Relaxed structures from a DFT study of an O vacancy in amorphous In-Ga-Zn oxide (In:Ga:Zn = 2:1:2)

They can include metastable forms and reference structures, such as a clean host or a free molecule. Learned potentials proposed many of the starting structures, and made any amorphous part.

A periodic cell (Ga14In28O90Zn28), relaxed in r2SCAN:
160
Lattice="12.7228 0 0 0 12.7228 0 0 0 12.7228" pbc="T T T"
Zn 5.848 5.699 0.04
O 4.947 9.157 0.147
Zn 8.928 0.872 0.339
Zn 1.017 6.749 0.312
Ga 4.734 11.126 0.294
O 5.246 0.657 0.404
In 8.055 3.683 0.377
Ga 1.929 12.624 0.373
O 12.521 2.56 0.524
O 3.277 3.853 0.504
In 8.527 6.981 0.603
O 7.754 9.108 0.571
Zn 1.451 9.636 0.649
Ga 1.605 2.872 0.664
O 2.948 11.12 0.703
O 6.034 3.895 0.775
O 7.929 12.01 0.885
O 12.437 8.121 1.101
Ga 11.393 12.277 1.071
O 2.514 1.364 1.325
O 9.189 5.099 1.299
O 10.525 10.583 1.274
In 4.622 2.453 1.383
O 0.459 12.078 1.376
Ga 8.656 10.481 1.457
O 6.485 6.749 1.565
O 2.35 6.793 1.718
O 7.854 1.985 1.769
O 10.404 0.817 1.983
Zn 3.055 5.075 2.043
In 5.894 8.787 2.004
In 6.488 0.202 2.142
O 5.41 11.007 2.063
Zn 11.622 2.424 2.202
O 1.485 3.897 2.336
O 9.611 7.597 2.391
Ga 11.466 7.815 2.614
O 1.752 9.577 2.675
Zn 3.548 10.747 2.933
Zn 1.131 0.052 3.061
Ga 2.561 7.949 3.084
In 9.815 5.386 3.222
O 5.065 1.557 3.252
O 8.63 10.297 3.303
O 4.336 5.002 3.449
O 11.736 6.192 3.406
O 4.204 8.768 3.412
O 10.48 3.4 3.482
In 6.216 5.937 3.537
In 8.957 1.838 3.554
O 0.188 1.695 3.654
O 6.789 8.118 3.827
Zn 10.514 10.82 3.777
O 11.604 9.109 3.913
O 12.182 11.803 3.922
O 7.466 0.294 4.001
Ga 1.264 3.185 3.967
Zn 8.696 8.346 3.972
O 2.719 12.146 3.975
Zn 0.585 10.208 4.071
O 8.024 5.31 4.281
Zn 3.539 1.128 4.494
O 2.047 7.087 4.677
Zn 0.177 6.121 4.909
Zn 6.192 1.557 5.024
Zn 3.444 5.595 5.069
In 7.731 11.267 5.089
O 10.1 1.378 5.239
O 2.506 2.608 5.182
O 0.315 4.228 5.193
In 11.993 0.642 5.293
O 5.713 10.726 5.266
Zn 11.194 3.382 5.408
In 5.443 8.624 5.379
O 7.687 2.668 5.476
O 5.241 6.449 5.483
O 9.491 7.723 5.578
O 9.736 10.717 5.637
Zn 8.277 4.47 6.041
In 11.194 8.856 6.02
O 0.625 9.91 6.005
O 4.741 0.765 6.144
O 12.54 7.253 6.457
In 1.8 8.27 6.478
In 4.034 11.386 6.465
O 10.117 4.418 6.586
Zn 8.8 1.618 6.706
O 3.761 9.073 6.678
O 2.723 5.178 6.84
O 12.336 2.212 6.881
O 7.996 12.496 6.858
In 1.402 3.44 6.975
Zn 8.32 7.368 6.989
O 11.901 12.294 7.036
O 6.691 8.538 7.2
In 5.594 5.457 7.257
In 1.192 11.538 7.461
O 7.628 5.642 7.606
In 9.962 11.456 7.612
O 5.38 3.492 7.713
O 10.747 9.538 7.922
In 4.356 1.672 8.03
O 9.882 1.861 8.308
Zn 12.589 6.611 8.278
O 5.288 11.053 8.25
Ga 6.86 12.077 8.278
Ga 11.746 1.111 8.421
O 0.031 4.689 8.369
O 2.477 2.439 8.495
In 10.682 3.866 8.488
Ga 2.854 6.025 8.492
O 1.716 7.506 8.476
O 4.564 6.653 8.56
In 4.934 8.734 8.569
O 6.298 0.999 8.9
Zn 7.709 9.177 8.896
O 0.697 0.434 9.002
O 8.992 7.673 9.009
O 8.219 11.017 9.009
O 0.662 10.411 9.109
Zn 6.537 3.108 9.189
O 10.779 12.373 9.38
O 8.263 3.693 9.522
Ga 10.474 8.721 9.506
O 3.764 0.418 9.788
In 8.309 5.784 9.815
O 2.43 5.07 9.942
O 11.994 7.667 9.91
Zn 4.063 11.233 9.924
Ga 2.068 1.239 10.036
O 11.842 2.58 9.96
O 10.378 5.321 9.961
O 3.509 9.377 10.029
O 6.387 8.559 10.115
Zn 8.966 1.992 10.174
In 1.369 8.867 10.206
In 0.639 4.067 10.332
In 12.498 11.746 10.542
Zn 9.309 11.785 10.629
O 5.309 2.815 10.707
O 10.151 9.982 10.829
O 8.049 0.503 11.057
In 5.872 0.763 11.073
Ga 11.318 6.32 11.145
In 3.814 4.166 11.189
O 1.951 2.722 11.302
O 1.491 0.004 11.374
O 5.524 11.345 11.352
O 4.44 6.12 11.643
Zn 3.915 7.949 11.689
Zn 6.559 9.508 11.699
Zn 11.383 2.006 11.801
O 0.074 5.508 11.828
O 7.651 5.703 11.797
O 0.224 10.113 11.845
O 2.002 8.138 12.042
O 11.096 12.719 12.016
O 9.484 2.53 12.071
O 10.195 7.413 12.076
In 11.185 9.229 12.499

A periodic cell (Ga14In28O90Zn28), relaxed in HSE06:
160
Lattice="12.7228 0 0 0 12.7228 0 0 0 12.7228" pbc="T T T"
O 4.945 9.084 0.154
Zn 0.98 6.756 0.314
Ga 4.656 10.978 0.29
Ga 1.856 12.559 0.343
Zn 8.907 0.88 0.355
In 8.136 3.706 0.402
O 5.305 0.825 0.451
O 12.528 2.571 0.526
O 3.332 3.745 0.566
In 8.556 7.013 0.592
O 7.74 9.126 0.584
O 2.886 11.063 0.641
Ga 1.627 2.799 0.714
Zn 1.375 9.62 0.666
O 6.158 4.012 0.824
O 7.905 12.018 0.912
Ga 11.365 12.252 1.042
O 12.425 8.162 1.101
O 10.489 10.569 1.223
O 9.265 5.144 1.256
O 2.356 1.235 1.407
O 0.411 11.962 1.356
In 4.824 2.59 1.468
Ga 8.643 10.492 1.471
O 6.524 6.78 1.57
O 2.325 6.781 1.722
O 7.859 2.018 1.787
O 10.394 0.802 1.953
Zn 3.044 5.067 2.035
In 5.898 8.775 2.024
O 5.353 10.994 2.038
In 6.45 0.179 2.137
Zn 11.601 2.41 2.188
O 1.498 3.877 2.342
O 9.612 7.621 2.385
Ga 11.458 7.854 2.617
O 1.754 9.558 2.704
Zn 1.154 0.128 2.961
Zn 3.524 10.727 2.976
Ga 2.564 7.935 3.085
In 9.836 5.396 3.19
O 5.073 1.581 3.283
O 8.626 10.314 3.313
O 4.367 5.012 3.42
O 11.73 6.231 3.406
O 4.21 8.746 3.409
O 10.459 3.408 3.462
In 6.237 5.947 3.524
In 8.934 1.85 3.567
O 0.163 1.71 3.657
O 6.784 8.12 3.845
Zn 10.504 10.842 3.819
O 11.595 9.133 3.929
O 12.172 11.825 3.911
O 7.444 0.291 3.982
Ga 1.256 3.177 3.971
Zn 8.697 8.36 3.972
O 2.684 12.146 3.966
Zn 0.586 10.256 4.076
O 8.048 5.314 4.24
Zn 3.53 1.104 4.51
O 2.07 7.077 4.683
Zn 0.193 6.121 4.893
Zn 6.193 1.562 5.039
Zn 3.475 5.595 5.068
In 7.712 11.295 5.099
O 10.108 1.387 5.22
O 2.489 2.593 5.182
O 0.321 4.231 5.189
In 11.994 0.643 5.277
O 5.714 10.712 5.285
Zn 11.197 3.384 5.382
In 5.45 8.609 5.398
O 7.703 2.672 5.461
O 5.271 6.423 5.488
O 9.486 7.747 5.586
O 9.692 10.742 5.65
Zn 8.303 4.484 6.01
In 11.207 8.833 6.015
O 0.65 9.899 6.006
O 4.739 0.761 6.165
O 12.557 7.254 6.446
In 1.813 8.265 6.475
In 4.052 11.374 6.501
O 10.134 4.406 6.583
Zn 8.824 1.629 6.705
O 3.774 9.046 6.687
O 2.738 5.158 6.841
O 12.34 2.218 6.877
O 7.971 12.533 6.857
In 1.414 3.429 6.967
Zn 8.313 7.374 6.994
O 11.912 12.298 7.011
O 6.673 8.525 7.212
In 5.605 5.442 7.268
In 1.197 11.529 7.449
O 7.633 5.631 7.588
In 9.973 11.449 7.602
O 5.365 3.486 7.731
O 10.751 9.535 7.894
In 4.35 1.662 8.045
O 9.899 1.895 8.321
Zn 12.613 6.606 8.264
O 5.307 11.056 8.26
Ga 6.864 12.103 8.289
Ga 11.757 1.11 8.404
O 0.07 4.686 8.376
O 2.473 2.43 8.486
In 10.757 3.861 8.459
Ga 2.863 5.996 8.495
O 1.739 7.491 8.467
O 4.572 6.631 8.564
In 4.921 8.71 8.579
Zn 7.696 9.194 8.888
O 0.7 0.424 8.975
O 6.273 0.993 8.952
O 8.98 7.68 9.001
O 8.232 11.033 8.982
O 0.673 10.407 9.092
Zn 6.481 3.111 9.241
O 10.786 12.373 9.346
Ga 10.47 8.719 9.477
O 8.197 3.703 9.582
O 3.738 0.413 9.777
In 8.334 5.774 9.79
O 2.451 5.043 9.95
O 10.387 5.309 9.918
O 11.982 7.661 9.874
Zn 4.087 11.236 9.921
Ga 2.057 1.238 10.025
O 11.877 2.584 9.961
O 3.506 9.375 10.024
O 6.372 8.61 10.11
Zn 8.959 2.023 10.185
In 1.377 8.873 10.189
In 0.657 4.064 10.348
In 12.492 11.736 10.507
Zn 9.324 11.803 10.611
O 5.289 2.811 10.766
O 10.134 9.973 10.795
O 8.052 0.511 11.071
In 5.877 0.776 11.135
Ga 11.313 6.32 11.105
In 3.788 4.129 11.238
O 1.963 2.718 11.32
O 1.438 0.021 11.355
O 5.481 11.373 11.421
O 4.401 6.071 11.708
Zn 3.864 7.894 11.716
Zn 6.562 9.501 11.715
Zn 11.403 1.995 11.802
O 0.061 5.515 11.802
O 7.688 5.794 11.767
O 0.2 10.096 11.795
O 1.964 8.126 12.022
O 11.092 12.706 11.986
O 9.499 2.532 12.081
O 10.22 7.419 12.06
In 11.171 9.239 12.462
Zn 5.914 5.757 12.718
